Relaxed surfaces of SrCa3Cl8 (Pm-3m)

Miller indices refer to the conventional cell with roughly a = 6.7 Å. A slab's termination, or an adsorbate's site, needn't be the most stable one. Unless it was free, the lattice is the bulk crystal's, which may come from another functional.

A (111) slab (9 Ca, 24 Cl and 3 Sr atoms), relaxed in r2SCAN with the first 12 atoms held:
36
Lattice="9.5838 0 0 4.7919 8.2998 0 0 0 25.2135" pbc="T T F"
Cl 9.584 2.812 11.613
Cl 7.227 6.894 11.613
Cl 11.94 6.894 11.613
Cl 4.792 2.767 11.677
Sr 0 0 12.607
Ca 4.792 0 12.607
Ca 2.396 4.15 12.607
Ca 7.188 4.15 12.607
Cl 9.584 5.533 13.537
Cl 2.435 1.406 13.601
Cl 7.149 1.406 13.601
Cl 4.792 5.488 13.601
Cl 2.311 1.334 7.618
Cl 7.272 1.334 7.618
Cl 9.584 5.533 7.645
Cl 4.792 5.631 7.618
Sr 4.792 2.767 8.647
Ca 9.584 2.766 8.752
Ca 7.187 6.917 8.752
Ca 11.98 6.917 8.752
Cl 0 0 9.662
Cl 7.218 4.167 9.689
Cl 11.95 4.167 9.689
Cl 9.584 8.265 9.689
Cl 4.792 0.035 15.525
Cl 2.426 4.133 15.525
Cl 7.158 4.133 15.525
Cl 0 0 15.552
Ca 2.395 1.383 16.462
Ca 7.188 1.383 16.462
Ca 4.792 5.534 16.462
Sr 9.584 5.533 16.567
Cl 9.584 2.669 17.595
Cl 4.792 2.767 17.569
Cl 7.103 6.965 17.595
Cl 12.064 6.965 17.595

A (221) slab (15 Ca, 40 Cl and 5 Sr atoms), relaxed in r2SCAN with the first 20 atoms held:
60
Lattice="9.5838 0 0 4.7919 14.3757 0 0 0 26.7316" pbc="T T F"
Ca 4.792 3.195 11.681
Sr 9.584 3.195 11.681
Cl 9.584 12.019 12.218
Cl 2.435 4.818 12.255
Cl 7.149 4.818 12.255
Cl 4.792 11.993 12.292
Ca 7.188 13.577 12.81
Ca 11.98 13.577 12.81
Cl 4.792 0.786 13.329
Cl 9.584 0.759 13.403
Cl 7.149 7.96 13.366
Cl 12.019 7.96 13.366
Ca 4.792 9.584 13.94
Sr 9.584 9.584 13.94
Cl 4.792 4.033 14.477
Cl 7.149 11.207 14.514
Cl 12.019 11.207 14.514
Cl 9.584 4.006 14.551
Ca 2.396 5.591 15.069
Ca 7.188 5.591 15.069
Cl 4.792 13.316 7.564
Cl 9.584 13.158 7.676
Ca 2.41 0.477 8.562
Ca 7.173 0.477 8.562
Cl 4.792 2.018 8.67
Cl 7.269 9.386 8.749
Cl 11.898 9.386 8.749
Cl 9.584 2.027 8.777
Sr 4.792 11.004 9.373
Ca 9.584 11.026 9.485
Cl 4.792 5.633 9.92
Cl 9.584 5.712 9.906
Cl 7.197 12.629 10.083
Cl 11.971 12.629 10.083
Ca 2.397 7.17 10.604
Ca 7.187 7.17 10.604
Cl 2.465 1.543 11.132
Cl 7.119 1.543 11.132
Cl 9.584 8.777 11.138
Cl 4.792 8.736 11.19
Cl 4.792 7.198 15.646
Cl 9.584 7.156 15.629
Cl 7.161 14.365 15.585
Cl 12.007 14.365 15.585
Sr 4.792 1.626 16.23
Ca 9.584 1.609 16.153
Cl 4.792 10.59 16.664
Cl 9.584 10.563 16.702
Cl 2.313 3.196 16.835
Cl 7.27 3.196 16.835
Ca 7.178 12.129 17.272
Ca 11.99 12.129 17.272
Cl 4.792 13.734 17.99
Cl 2.296 6.738 18.075
Cl 7.287 6.738 18.075
Cl 9.584 13.624 18.053
Ca 9.584 8.318 18.19
Sr 4.792 8.32 18.361
Cl 7.239 10.031 19.127
Cl 11.928 10.031 19.127

A (210) slab (12 Ca, 32 Cl and 4 Sr atoms), relaxed in r2SCAN with the first 16 atoms held:
48
Lattice="6.7768 0 0 0 15.1533 0 0 0 27.5723" pbc="T T F"
Cl 1.722 6.831 12.221
Cl 5.055 6.831 12.221
Cl 1.722 14.433 12.271
Cl 5.055 14.433 12.271
Ca 0 1.515 13.016
Ca 3.388 9.092 13.016
Cl 1.722 3.751 13.761
Cl 5.055 3.751 13.761
Cl 1.722 11.353 13.811
Cl 5.055 11.353 13.811
Sr 0 6.061 14.531
Ca 3.388 13.638 14.531
Cl 1.722 0.77 15.252
Cl 5.055 0.77 15.252
Cl 1.722 8.372 15.301
Cl 5.055 8.372 15.301
Cl 4.694 8.999 7.586
Cl 4.348 1.305 7.77
Cl 0.759 5.808 8.551
Sr 6.117 3.35 8.68
Ca 3.333 10.95 8.757
Cl 5.082 12.977 9.101
Cl 1.739 13.151 9.075
Cl 4.181 5.399 9.226
Ca 5.923 7.638 9.586
Ca 3.479 15.14 9.972
Cl 1.264 9.717 10.1
Cl 1.48 2.38 10.489
Cl 4.719 9.954 10.855
Cl 4.842 2.291 11.009
Sr 0.012 12.167 11.363
Ca 3.262 4.603 11.639
Ca 3.484 2.829 16.025
Ca 6.694 10.391 16.083
Cl 2.422 5.322 16.498
Cl 1.133 12.823 16.54
Cl 4.459 13.482 17.221
Cl 5.854 6.256 17.53
Ca 3.379 7.801 17.633
Sr 0.089 0.197 17.683
Cl 5.59 2.843 17.92
Cl 4.734 10.168 18.176
Cl 2.164 2.251 18.406
Cl 1.361 9.713 18.38
Ca 0.86 4.622 18.627
Ca 2.708 12.009 18.615
Cl 2.434 6.409 19.772
Cl 1.307 13.874 19.858

A (110) slab (9 Ca, 24 Cl and 3 Sr atoms), relaxed in r2SCAN with the first 12 atoms held:
36
Lattice="6.7768 0 0 0 9.5838 0 0 0 27.419" pbc="T T F"
Sr 0 0 12.492
Cl 1.722 2.435 12.492
Cl 5.055 2.435 12.492
Ca 0 4.792 12.492
Cl 1.722 7.149 12.492
Cl 5.055 7.149 12.492
Cl 1.722 4.792 14.849
Cl 5.055 4.792 14.849
Cl 1.722 0 14.927
Cl 5.055 0 14.927
Ca 3.388 2.396 14.888
Ca 3.388 7.188 14.888
Cl 1.666 2.307 7.626
Cl 5.111 2.307 7.626
Cl 1.666 7.277 7.626
Cl 5.111 7.277 7.626
Sr 0 4.792 7.852
Ca 0 0 8.017
Ca 3.388 2.396 9.949
Ca 3.388 7.188 9.949
Cl 1.755 0 10.106
Cl 5.022 0 10.106
Cl 1.741 4.792 10.118
Cl 5.036 4.792 10.118
Cl 1.695 2.349 17.253
Cl 5.081 2.349 17.253
Cl 1.695 7.235 17.253
Cl 5.081 7.235 17.253
Sr 0 4.792 17.412
Ca 0 0 17.461
Ca 3.388 2.39 19.389
Ca 3.388 7.194 19.389
Cl 1.75 0 19.742
Cl 5.026 0 19.742
Cl 1.78 4.792 19.788
Cl 4.997 4.792 19.788
